Relaxed structures: CaRhBi

Films of CaRhBi with (100) faces were cut to different thicknesses. Each has the bulk's composition, and bare surfaces. Indices refer to the conventional cell of the ordered crystal (Pnma). The in-plane lattice was held at the bulk's, and all atoms relaxed.

The (100) surface of CaRhBi (Pnma), 3.6 Å film, relaxed in r2SCAN:
6
Lattice="4.7078 0 0 0 7.9528 0 0 0 15.9239" pbc="T T F"
Bi 3.531 5.32 6.51
Ca 3.531 2.088 6.94
Rh 1.177 4.06 7.107
Rh 3.531 3.893 8.817
Ca 1.177 5.865 8.984
Bi 1.177 2.633 9.414

The (100) surface of CaRhBi (Pnma), 3.6 Å film, relaxed in PBEsol:
6
Lattice="4.6693 0 0 0 7.9279 0 0 0 15.9239" pbc="T T F"
Bi 3.502 5.286 6.496
Ca 3.502 2.086 6.953
Rh 1.167 4.032 7.108
Rh 3.502 3.896 8.816
Ca 1.167 5.842 8.971
Bi 1.167 2.642 9.428

The (100) surface of CaRhBi (Pnma), 7.3 Å film, relaxed in r2SCAN:
12
Lattice="4.7078 0 0 0 7.9528 0 0 0 19.5718" pbc="T T F"
Bi 3.531 4.519 6.245
Rh 1.177 3.656 7.242
Ca 1.177 6.237 7.842
Ca 3.531 1.813 7.88
Rh 3.531 4.431 9.095
Bi 3.531 7.179 9.745
Bi 1.177 3.203 9.827
Rh 1.177 0.454 10.477
Ca 3.531 2.261 11.73
Ca 1.177 5.79 11.692
Rh 3.531 7.632 12.33
Bi 1.177 0.542 13.327

The (100) surface of CaRhBi (Pnma), 7.3 Å film, relaxed in PBEsol:
12
Lattice="4.6693 0 0 0 7.9279 0 0 0 19.5718" pbc="T T F"
Bi 3.502 4.512 6.265
Rh 1.167 3.647 7.259
Ca 3.502 1.803 7.891
Ca 1.167 6.223 7.856
Rh 3.502 4.417 9.093
Bi 3.502 7.147 9.741
Bi 1.167 3.183 9.831
Rh 1.167 0.453 10.479
Ca 3.502 2.259 11.716
Ca 1.167 5.767 11.681
Rh 3.502 7.611 12.313
Bi 1.167 0.548 13.306

The (100) surface of CaRhBi (Pnma), 10.9 Å film, relaxed in r2SCAN:
18
Lattice="4.7078 0 0 0 7.9528 0 0 0 23.2196" pbc="T T F"
Bi 3.531 4.541 6.129
Rh 1.177 3.71 7.106
Ca 3.531 1.787 7.885
Ca 1.177 6.287 7.931
Rh 3.531 4.512 8.931
Bi 1.177 3.3 9.685
Bi 3.531 7.169 10.051
Rh 1.177 0.603 10.213
Ca 3.531 2.207 11.533
Ca 1.177 5.746 11.686
Rh 3.531 7.35 13.007
Bi 1.177 0.784 13.169
Bi 3.531 4.653 13.535
Rh 1.177 3.441 14.289
Ca 3.531 1.666 15.289
Ca 1.177 6.166 15.334
Rh 3.531 4.243 16.113
Bi 1.177 3.412 17.09

The (100) surface of CaRhBi (Pnma), 10.9 Å film, relaxed in PBEsol:
18
Lattice="4.6693 0 0 0 7.9279 0 0 0 23.2196" pbc="T T F"
Bi 3.502 4.535 6.193
Rh 1.167 3.701 7.17
Ca 3.502 1.785 7.935
Ca 1.167 6.273 7.972
Rh 3.502 4.502 8.982
Bi 1.167 3.29 9.739
Bi 3.502 7.139 10.073
Rh 1.167 0.601 10.25
Ca 3.502 2.195 11.54
Ca 1.167 5.733 11.68
Rh 3.502 7.327 12.969
Bi 1.167 0.788 13.146
Bi 3.502 4.638 13.48
Rh 1.167 3.426 14.238
Ca 3.502 1.654 15.248
Ca 1.167 6.143 15.284
Rh 3.502 4.227 16.049
Bi 1.167 3.393 17.027
